Relaxed structures: P-6m2 LiPd(10-10) on Fd-3m MgAl2O4(110)

4 cells of LiPd(10-10) on 1 of MgAl2O4(110), with [1-210] along [1-10]; the film is strained by +3.3% and −2.3% in the plane and −1.2% along its normal. The learned potential PET-MAD placed the film on the substrate, for up to three pairs of terminations. DFT then relaxed up to 6 Å on each side of the interface, with the rest of the substrate held and the rest of the film rigid, and the same atoms of each slab alone.

The interface (28 Al, 20 Li, 14 Mg, 56 O and 20 Pd atoms), relaxed in r2SCAN+rVV10:
138
Lattice="5.7005 0 0 0 8.0617 0 0 0 44.8" pbc="T T F"
O 3.697 4.549 6.637
O 2.929 1.198 6.843
Al 3.006 3.001 6.971
Mg 2.95 5.984 7.836
O 1.476 2.97 7.9
Mg 5.477 4.125 7.889
O 1.402 7.169 8.046
Al 1.571 0.89 8.117
O 4.378 7.204 8.153
Al 4.166 0.88 8.258
O 4.21 2.736 8.302
O 0.067 0.906 9.177
Al 0.059 6.991 9.329
O 2.78 1.151 9.459
Al 2.868 3.035 9.604
O 2.862 4.902 9.585
O 0.004 5.119 9.557
Mg 0.008 1.99 10.841
O 1.563 3.14 10.899
Al 1.419 5.048 10.865
Al 4.286 5.063 10.879
O 1.259 6.923 10.87
O 4.456 6.942 10.89
Mg 2.849 7.974 10.944
O 4.139 3.13 10.951
O 2.85 4.93 12.153
O 0 5.147 12.153
Al 2.85 3.023 12.306
Al 0 7.054 12.306
O 0 0.899 12.459
O 2.85 1.116 12.459
Al 1.425 1.008 13.731
Al 4.275 1.008 13.731
O 1.578 2.915 13.731
O 4.122 2.915 13.731
Mg 0 4.031 13.731
Mg 2.85 6.046 13.731
O 1.272 7.162 13.731
O 4.429 7.162 13.731
O 0 0.899 15.003
O 2.85 1.116 15.003
Al 2.85 3.023 15.156
Al 0 7.054 15.156
O 2.85 4.93 15.309
O 0 5.147 15.309
Mg 2.85 0 16.581
Mg 0 2.015 16.581
O 1.578 3.131 16.581
O 4.122 3.131 16.581
Al 1.425 5.039 16.581
Al 4.275 5.039 16.581
O 1.272 6.946 16.581
O 4.429 6.946 16.581
O 2.85 4.93 17.853
O 0 5.147 17.853
Al 2.85 3.023 18.006
Al 0 7.054 18.006
O 0 0.899 18.16
O 2.85 1.116 18.16
Al 1.425 1.008 19.431
Al 4.275 1.008 19.431
O 1.578 2.915 19.431
O 4.122 2.915 19.431
Mg 0 4.031 19.431
Mg 2.85 6.046 19.431
O 1.272 7.162 19.431
O 4.429 7.162 19.431
O 0 0.899 20.703
O 2.85 1.116 20.703
Al 2.85 3.023 20.857
Al 0 7.054 20.857
O 2.85 4.93 21.01
O 0 5.147 21.01
Mg 2.85 7.981 22.207
Mg 0 2.03 22.288
O 1.574 3.146 22.259
O 4.126 3.146 22.259
Al 1.419 5.038 22.298
Al 4.282 5.038 22.298
O 1.252 6.927 22.285
O 4.448 6.927 22.284
O 2.85 4.939 23.572
O 0 5.102 23.627
O 2.85 1.147 23.678
Al 2.85 3.061 23.652
Al 0 6.991 23.767
O 0 0.924 23.908
Al 1.526 0.945 24.939
Al 4.174 0.945 24.939
O 1.557 2.845 25.064
O 4.143 2.845 25.065
O 1.307 7.214 25.063
O 4.393 7.213 25.062
Mg 2.85 6.027 25.247
Mg 0 4.022 25.354
O 2.85 0.984 26.228
Al 2.849 2.899 26.429
Li 5.699 7.164 26.502
O 2.849 4.68 26.678
Li 2.846 7.893 27.816
Pd 1.368 5.737 28.012
Pd 4.328 5.739 28.013
Pd 1.35 1.81 28.215
Pd 4.346 1.807 28.215
Li 5.697 3.85 28.587
Li 2.849 3.962 28.701
Pd 5.699 6.237 30.217
Pd 2.848 6.226 30.293
Pd 2.848 2.223 30.443
Pd 5.698 2.254 30.468
Li 1.408 0.189 30.663
Li 4.288 0.188 30.659
Li 1.408 4.3 31.003
Li 4.288 4.3 31.004
Pd 1.408 6.356 32.617
Pd 4.287 6.357 32.617
Pd 1.424 2.309 32.707
Pd 4.272 2.309 32.707
Li 2.847 0.306 33.387
Li 5.698 0.306 33.387
Li 2.847 4.337 33.387
Li 5.698 4.337 33.387
Pd 2.848 2.32 34.995
Pd 5.699 2.32 34.995
Pd 2.848 6.351 34.995
Pd 5.699 6.351 34.995
Li 1.424 0.303 35.775
Li 4.274 0.303 35.775
Li 1.424 4.333 35.775
Li 4.274 4.333 35.775
Pd 1.421 2.317 37.329
Pd 4.271 2.317 37.329
Pd 1.421 6.348 37.329
Pd 4.271 6.348 37.329
Li 2.845 0.301 38.264
Li 5.696 0.301 38.264
Li 2.845 4.332 38.264
Li 5.696 4.332 38.264

The strained slab of P-6m2 LiPd(10-10) alone (20 Li and 20 Pd atoms), relaxed in r2SCAN+rVV10:
40
Lattice="5.7005 0 0 0 8.0617 0 0 0 24" pbc="T T F"
Pd 1.423 2.381 6.856
Pd 4.273 2.381 6.856
Pd 1.422 6.412 6.856
Pd 4.273 6.411 6.856
Li 2.846 0.366 7.212
Li 5.696 0.364 7.213
Li 2.847 4.396 7.213
Li 5.697 4.395 7.212
Pd 2.848 2.38 9.143
Pd 5.698 2.381 9.143
Pd 2.847 6.411 9.143
Pd 5.698 6.412 9.143
Li 1.423 0.365 9.721
Li 4.273 0.365 9.721
Li 1.422 4.396 9.721
Li 4.273 4.395 9.721
Pd 1.423 2.381 11.459
Pd 4.274 2.381 11.459
Pd 1.423 6.412 11.459
Pd 4.273 6.412 11.459
Li 2.848 0.364 12.185
Li 5.699 0.364 12.185
Li 2.848 4.395 12.185
Li 5.699 4.395 12.185
Pd 2.849 2.379 13.793
Pd 5.699 2.379 13.793
Pd 2.849 6.41 13.793
Pd 5.699 6.41 13.793
Li 1.425 0.361 14.573
Li 4.275 0.361 14.573
Li 1.425 4.392 14.573
Li 4.275 4.392 14.573
Pd 1.422 2.376 16.127
Pd 4.272 2.376 16.127
Pd 1.422 6.407 16.127
Pd 4.272 6.407 16.127
Li 2.846 0.36 17.062
Li 5.697 0.36 17.062
Li 2.846 4.391 17.062
Li 5.697 4.391 17.062
